Relaxed structures: Fm-3m Pt(100) on I41md NbP(103)

10 cells of Pt(100) on 3 of NbP(103), with [010] along [3-1-1]; the film is strained by +0.1% and −2.1% in the plane and +1.7% along its normal. The learned potential PET-MAD placed the film on the substrate, for up to three pairs of terminations. DFT then relaxed up to 6 Å on each side of the interface, with the rest of the substrate held and the rest of the film rigid, and the same atoms of each slab alone.

The interface (Nb30P30Pt60), relaxed in r2SCAN+rVV10:
120
Lattice="1.6671 7.5827 0 -10.0029 0 0 0 0 35.84" pbc="T T F"
P -6.667 0.336 6.673
P -3.332 0.336 6.673
P 0.002 0.336 6.673
Nb -8.335 2.211 6.761
Nb -5 2.211 6.761
Nb -1.666 2.211 6.761
Nb -8.334 5.545 7.167
Nb -5 5.545 7.167
Nb -1.666 5.545 7.167
P -6.667 3.816 7.535
P -3.333 3.816 7.535
P 0.002 3.816 7.535
Nb -8.335 0.129 8.767
Nb -5.001 0.129 8.767
Nb -1.667 0.129 8.767
Nb -8.335 3.344 9.465
Nb -5.001 3.344 9.465
Nb -1.666 3.344 9.465
P -8.337 5.91 9.531
P -5.003 5.91 9.531
P -1.669 5.91 9.531
P -6.669 1.522 10.11
P -3.335 1.522 10.11
P -0.001 1.522 10.11
Nb -6.669 5.497 11.367
Nb -3.334 5.497 11.367
Nb 0 5.497 11.367
Nb -8.336 1.156 11.993
Nb -5.002 1.156 11.993
Nb -1.667 1.156 11.993
P -8.336 3.689 11.998
P -5.002 3.689 11.998
P -1.667 3.689 11.998
P -8.344 6.934 12.633
P -4.995 6.934 12.623
P -1.663 6.927 12.635
Nb -6.665 3.288 13.878
Nb -3.339 3.285 13.886
Nb -0.008 3.279 13.873
P -8.337 1.465 14.481
P -4.982 1.465 14.498
P -1.683 1.459 14.509
Nb -6.667 6.52 14.496
Nb -3.323 6.513 14.517
Nb -0.009 6.523 14.555
P -8.335 4.723 15.088
P -5 4.713 15.142
P -1.681 4.701 15.132
Nb -6.649 1.073 16.334
Nb 0.001 1.066 16.335
Nb -3.313 1.086 16.389
Nb -0.012 4.249 16.942
Nb -6.716 4.368 17.021
P -6.63 6.916 16.983
P -3.343 6.918 17.009
Nb -3.348 4.314 17.063
P 0.152 6.819 17.129
P -8.334 2.54 17.475
P -5.059 2.577 17.527
P -1.675 2.506 17.668
Pt 1.098 5.599 18.999
Pt -2.216 0.267 19.087
Pt -2.877 6.398 19.142
Pt -6.019 1.1 19.196
Pt 0.138 1.824 19.157
Pt -5.124 4.893 19.241
Pt -6.641 7.123 19.217
Pt -3.595 2.608 19.323
Pt -1.288 4.238 19.3
Pt -7.413 3.371 19.444
Pt -0.873 6.041 21.241
Pt 1.41 7.517 21.21
Pt -4.055 0.671 21.255
Pt -7.949 1.419 21.282
Pt -1.72 2.198 21.293
Pt -5.526 2.978 21.343
Pt 0.594 3.761 21.297
Pt -3.202 4.536 21.321
Pt -7.071 5.294 21.299
Pt -4.723 6.785 21.273
Pt -2.139 0.317 23.26
Pt -5.979 1.084 23.273
Pt 0.186 1.837 23.279
Pt -3.631 2.594 23.284
Pt -7.487 3.354 23.266
Pt -1.297 4.128 23.278
Pt -5.144 4.884 23.293
Pt 1.022 5.646 23.277
Pt -2.81 6.4 23.282
Pt -6.656 7.149 23.279
Pt -4.058 0.706 25.259
Pt -7.893 1.465 25.259
Pt -1.724 2.223 25.259
Pt -5.559 2.981 25.259
Pt 0.61 3.739 25.259
Pt -3.225 4.498 25.259
Pt -7.059 5.256 25.259
Pt -0.891 6.014 25.259
Pt -4.725 6.772 25.259
Pt 1.443 7.531 25.259
Pt -2.141 0.326 27.25
Pt -5.975 1.085 27.25
Pt 0.193 1.843 27.25
Pt -3.642 2.601 27.25
Pt -7.476 3.36 27.25
Pt -1.307 4.118 27.25
Pt -5.142 4.876 27.25
Pt 1.026 5.634 27.25
Pt -2.808 6.393 27.25
Pt -6.642 7.151 27.25
Pt -4.06 0.706 29.193
Pt -7.894 1.464 29.193
Pt -1.726 2.222 29.193
Pt -5.56 2.981 29.193
Pt 0.608 3.739 29.193
Pt -3.226 4.497 29.193
Pt -7.061 5.255 29.193
Pt -0.892 6.014 29.193
Pt -4.727 6.772 29.193
Pt 1.442 7.53 29.193

The strained slab of Fm-3m Pt(100) alone (Pt60), relaxed in r2SCAN+rVV10:
60
Lattice="1.6671 7.5827 0 -10.0029 0 0 0 0 23.04" pbc="T T F"
Pt -2.15 0.304 6.604
Pt -5.984 1.063 6.604
Pt 0.184 1.821 6.604
Pt -3.65 2.579 6.604
Pt -7.485 3.337 6.604
Pt -1.316 4.096 6.604
Pt -5.151 4.854 6.604
Pt 1.018 5.613 6.604
Pt -2.817 6.371 6.604
Pt -6.651 7.129 6.604
Pt -4.067 0.683 8.548
Pt -7.901 1.442 8.548
Pt -1.733 2.2 8.548
Pt -5.567 2.958 8.548
Pt 0.601 3.717 8.548
Pt -3.233 4.475 8.548
Pt -7.068 5.233 8.548
Pt -0.899 5.991 8.548
Pt -4.734 6.75 8.548
Pt 1.435 7.508 8.548
Pt -2.15 0.304 10.522
Pt -5.984 1.063 10.522
Pt 0.184 1.821 10.522
Pt -3.65 2.579 10.522
Pt -7.485 3.337 10.522
Pt -1.316 4.096 10.522
Pt -5.151 4.854 10.522
Pt 1.018 5.612 10.522
Pt -2.817 6.37 10.522
Pt -6.651 7.129 10.522
Pt -4.066 0.683 12.512
Pt -7.901 1.442 12.512
Pt -1.732 2.2 12.512
Pt -5.567 2.958 12.512
Pt 0.602 3.716 12.512
Pt -3.233 4.475 12.512
Pt -7.067 5.233 12.512
Pt -0.899 5.991 12.512
Pt -4.733 6.75 12.512
Pt 1.435 7.508 12.512
Pt -2.149 0.303 14.504
Pt -5.984 1.062 14.504
Pt 0.185 1.82 14.504
Pt -3.65 2.578 14.504
Pt -7.484 3.337 14.504
Pt -1.316 4.095 14.504
Pt -5.15 4.853 14.504
Pt 1.018 5.611 14.504
Pt -2.816 6.37 14.504
Pt -6.651 7.128 14.504
Pt -4.068 0.683 16.446
Pt -7.903 1.441 16.446
Pt -1.734 2.199 16.446
Pt -5.569 2.958 16.446
Pt 0.6 3.716 16.446
Pt -3.235 4.474 16.446
Pt -7.069 5.232 16.446
Pt -0.901 5.991 16.446
Pt -4.735 6.749 16.446
Pt 1.433 7.507 16.446
